Relaxed structures: R-3 CaPtF6(01-12) on P21 HfZrO4(102) [ferroelectric hafnia (210)]

2 cells of CaPtF6(01-12) on 1 of HfZrO4(102), with [2-1-10] along [010]; the film is strained by −0.1% and −1.7% in the plane and +0.3% along its normal. The learned potential PET-MAD placed the film on the substrate, for up to three pairs of terminations. DFT then relaxed up to 6 Å on each side of the interface, with the rest of the substrate held and the rest of the film rigid, and the same atoms of each slab alone.

The strained slab of R-3 CaPtF6(01-12) alone (10 Ca, 60 F and 10 Pt atoms), relaxed in r2SCAN+rVV10:
80
Lattice="5.0603 0 0 0 11.3636 0 0 0 32" pbc="T T F"
F 3.167 5.913 6.692
F 3.072 10.521 7.009
F 4.664 1.663 7.417
F 0.491 4.886 7.637
F 0.526 10.5 7.904
F 4.86 7.607 8.009
Pt 4.005 0.108 8.408
Pt 4.046 5.869 8.382
Ca 1.785 8.767 8.38
Ca 1.218 2.955 8.469
F 3.229 4.12 8.724
F 2.418 1.125 8.868
F 2.544 6.831 9.143
F 3.416 9.947 9.435
F 4.913 0.976 9.92
F 4.935 5.919 10.142
F 0.931 9.06 10.504
F 0.855 3.383 10.566
F 3.313 2.788 11.569
F 2.43 5.424 11.624
F 3.334 8.463 11.607
F 2.42 11.132 11.646
Ca 4.309 0.875 12.192
Pt 1.755 3.721 12.243
Ca 4.305 6.539 12.197
Pt 1.76 9.398 12.232
F 1.041 2.042 12.868
F 0.184 4.624 12.892
F 1.041 7.723 12.868
F 0.184 10.306 12.892
F 2.616 4.035 13.941
F 2.616 9.716 13.941
F 3.441 1.218 14.293
F 3.441 6.9 14.293
F 0.814 0.621 15.34
F 0.814 6.303 15.34
F 5.013 3.201 15.367
F 5.013 8.883 15.367
Pt 4.293 1.529 16.015
Ca 1.761 4.37 16.016
Pt 4.293 7.21 16.015
Ca 1.761 10.051 16.016
F 2.714 2.439 16.688
F 3.571 5.538 16.664
F 2.714 8.121 16.688
F 3.571 11.22 16.664
F 0.086 1.849 17.736
F 0.086 7.531 17.736
F 0.911 4.714 18.089
F 0.911 10.396 18.089
F 3.344 4.117 19.136
F 3.344 9.799 19.136
F 2.483 1.015 19.162
F 2.483 6.697 19.162
Ca 4.291 2.184 19.812
Pt 1.763 5.025 19.811
Ca 4.291 7.866 19.812
Pt 1.763 10.707 19.811
F 1.07 3.327 20.447
F 1.07 9.009 20.447
F 0.206 0.276 20.489
F 0.206 5.958 20.489
F 2.651 5.352 21.507
F 2.651 11.033 21.507
F 3.566 2.472 21.945
F 3.566 8.154 21.945
F 0.053 4.582 23.026
F 0.053 10.264 23.026
F 0.935 1.94 23.068
F 0.935 7.621 23.068
Ca 1.94 0.021 23.557
Ca 1.94 5.703 23.557
Pt 4.422 2.89 23.68
Pt 4.422 8.572 23.68
F 3.722 1.194 24.337
F 2.849 3.831 24.302
F 3.722 6.876 24.337
F 2.849 9.513 24.302
F 0.214 3.295 25.334
F 0.214 8.977 25.334
